Relaxed structures from a DFT study of perovskite SrTiO3 with 1 La for Sr and 1 Al for Ti in 4 formula units; lowest arrangement found, (001) film at -1% biaxial strain

They can include metastable forms, forms that only their symmetry keeps from distorting, and reference structures, such as a clean host or a free molecule. Many lattices were held, and may come from another functional. Learned potentials proposed many of the starting structures, and made any amorphous part.

A crystal, started in the perovskite structure (AlLaSr3Ti3O12), relaxed in PBEsol while clamped as a (001) film:
{"group": "P2", "cell": {"a": 5.404, "b": 7.814, "c": 5.404, "beta": 90.0}, "sites": [["Al", "1c", 0.5, 0.7471, 0], ["La", "1a", 0, 0.5089, 0], ["O", "1b", 0, 0.4962, 0.5], ["O", "1b", 0, 0.9982, 0.5], ["O", "1c", 0.5, 0.4973, 0], ["O", "1c", 0.5, 0.9967, 0], ["O", "2e", 0.2018, 0.2548, 0.7969], ["O", "2e", 0.2355, 0.7412, 0.2301], ["O", "2e", 0.2634, 0.7441, 0.741], ["O", "2e", 0.2912, 0.2474, 0.2929], ["Sr", "1a", 0, 0.9899, 0], ["Sr", "1d", 0.5, 0.5052, 0.5], ["Sr", "1d", 0.5, 0.9865, 0.5], ["Ti", "1b", 0, 0.2462, 0.5], ["Ti", "1b", 0, 0.7495, 0.5], ["Ti", "1c", 0.5, 0.2436, 0]]}
